Relaxed surfaces of Zr2Zn3Ni4 (C2/m)

Miller indices refer to the conventional cell with roughly a = 4.9 Å, b = 8.6 Å, c = 6.4 Å, beta = 107.0°. A slab's termination, or an adsorbate's site, needn't be the most stable one. Unless it was free, the lattice is the bulk crystal's, which may come from another functional.

A (13-2) slab (20 Ni, 15 Zn and 10 Zr atoms), relaxed in r2SCAN with the first 18 atoms held:
45
Lattice="7.4663 0 0 -1.9238 8.1084 0 0 0 24.34" pbc="T T F"
Zn 1.394 2.444 10.693
Ni 5.045 0.42 11.598
Ni 3.767 5.823 11.605
Zr -1.092 6.085 11.645
Zn 2.5 0.555 11.717
Zn 1.539 4.61 11.717
Ni -0.044 0.69 11.837
Zr 4.169 3.134 11.79
Ni -0.69 3.397 11.83
Zn 1.683 6.775 12.742
Ni 5.333 4.752 13.647
Ni 5.979 2.046 13.654
Zr 1.12 2.308 13.694
Zn 3.751 0.833 13.766
Zn 2.789 4.887 13.766
Zr 4.457 7.466 13.839
Ni 0.244 5.022 13.886
Ni -0.402 7.728 13.879
Zn 6.541 3.82 7.418
Zn 7.396 0.217 7.468
Ni 1.367 5.266 7.744
Zr 3.932 5.544 7.661
Ni 0.668 8.104 7.713
Zr 1.845 2.581 7.817
Ni 4.971 0.18 7.91
Ni 4.367 2.936 8
Zn -0.793 6.241 8.333
Ni 3.47 1.484 9.632
Zr 6.134 1.749 9.595
Ni 2.846 4.206 9.556
Zn 1.206 0.233 9.669
Zn 0.214 4.319 9.653
Ni 4.599 7.101 9.694
Ni 5.242 4.554 9.769
Zr 1.987 6.913 9.789
Zn 3.893 2.963 14.959
Ni -1.287 6.24 15.531
Ni 0.007 1.046 15.585
Ni 2.393 1.152 15.744
Ni 1.715 3.911 15.709
Zr 1.251 6.634 15.663
Zr -0.861 3.66 15.757
Zn 4.992 1.005 15.993
Zn 3.956 5.169 16.051
Zn 4.589 7.383 16.878

A (132) slab (48 Ni, 36 Zn and 24 Zr atoms), relaxed in r2SCAN:
108
Lattice="8.3335 0 0 3.2996 16.9428 0 0 0 25.5427" pbc="T T F"
Zn 4.273 0.338 7.435
Zn 8.157 0.184 7.459
Zr 1.931 2.059 8.093
Zr 3.611 10.524 8.111
Zn 5.399 16.121 8.112
Ni 7.563 2.336 8.284
Ni 5.022 2.417 8.261
Ni 6.533 10.871 8.296
Zn 3.789 7.682 8.368
Ni 9.225 10.755 8.366
Ni 0.993 4.291 8.812
Ni 6.493 4.32 8.846
Ni 2.67 12.725 8.821
Ni 8.121 12.75 8.831
Zr 3.808 4.555 9.011
Zn 1.672 6.792 8.991
Zr 5.441 13.01 9.015
Zn 3.377 15.194 9.041
Zn 5.866 6.824 9.098
Zn 7.446 15.266 9.095
Zr 6.232 0.475 9.709
Zr 7.869 8.927 9.719
Ni 3.538 0.694 9.815
Ni 2.351 9.106 9.783
Ni 5.193 9.146 9.755
Ni 0.755 0.659 9.854
Zn 7.948 5.995 9.996
Zn 9.582 14.456 9.951
Ni 2.415 2.74 10.47
Ni 4.05 11.161 10.476
Ni 5.142 2.736 10.566
Ni 6.775 11.183 10.564
Zr 8.005 2.961 10.68
Zr 9.64 11.406 10.673
Zn 1.694 5.213 11.019
Zn 5.864 5.199 11.001
Zn 3.324 13.664 11.025
Zn 7.515 13.654 10.991
Zr 3.736 7.284 11.413
Zr 5.373 15.757 11.353
Ni 8.22 16.003 11.55
Ni 6.576 7.539 11.561
Ni 9.351 7.531 11.552
Ni 10.994 16.005 11.558
Zn 3.782 4.349 11.91
Zn 5.426 12.808 11.904
Ni 0.99 1.063 12.219
Ni 6.539 1.067 12.227
Ni 2.639 9.526 12.186
Ni 8.181 9.543 12.209
Zr 3.826 1.31 12.419
Zr 5.481 9.788 12.413
Zn 1.708 3.5 12.772
Zn 5.871 3.498 12.777
Zn 3.352 11.963 12.771
Zn 7.523 11.965 12.765
Zr 7.912 5.675 13.13
Zr 9.568 14.152 13.123
Ni 5.212 5.92 13.333
Ni 4.07 14.4 13.323
Ni 6.855 14.396 13.316
Ni 2.421 5.937 13.356
Zn 7.967 2.655 13.638
Zn 9.612 11.114 13.632
Ni 4.042 7.932 13.991
Ni 6.817 7.924 13.982
Ni 5.699 16.401 13.985
Ni 8.473 16.403 13.993
Zr 9.657 8.178 14.13
Zr 11.321 16.649 14.19
Zn 1.736 1.799 14.518
Zn 3.366 10.25 14.523
Zn 7.529 10.264 14.542
Zn 5.879 1.809 14.551
Zr 3.753 4.057 14.87
Zr 5.389 12.502 14.863
Ni 6.619 4.28 14.978
Ni 8.252 12.726 14.977
Ni 1.01 4.302 15.067
Ni 2.645 12.723 15.072
Zn 5.446 9.468 15.547
Zn 3.812 1.007 15.591
Ni 4.305 14.804 15.689
Ni 9.856 14.769 15.727
Ni 8.201 6.317 15.788
Ni 2.709 6.357 15.759
Zr 5.524 6.536 15.823
Zr 7.162 14.988 15.833
Zn 5.947 0.197 16.448
Zn 7.527 8.639 16.445
Zn 1.683 0.269 16.502
Zr 7.953 2.453 16.528
Zr 9.586 10.908 16.532
Zn 3.388 8.671 16.552
Ni 2.39 2.738 16.722
Ni 5.273 2.713 16.712
Ni 6.901 11.143 16.696
Ni 4.067 11.172 16.73
Ni 6.861 4.592 17.247
Ni 4.168 4.708 17.176
Zn 9.605 7.781 17.175
Ni 8.372 13.046 17.282
Ni 5.831 13.127 17.258
Zr 1.449 4.939 17.431
Zn 11.294 16.284 17.431
Zr 3.129 13.404 17.45
Zn 9.12 15.125 18.108
Zn 5.236 15.279 18.084
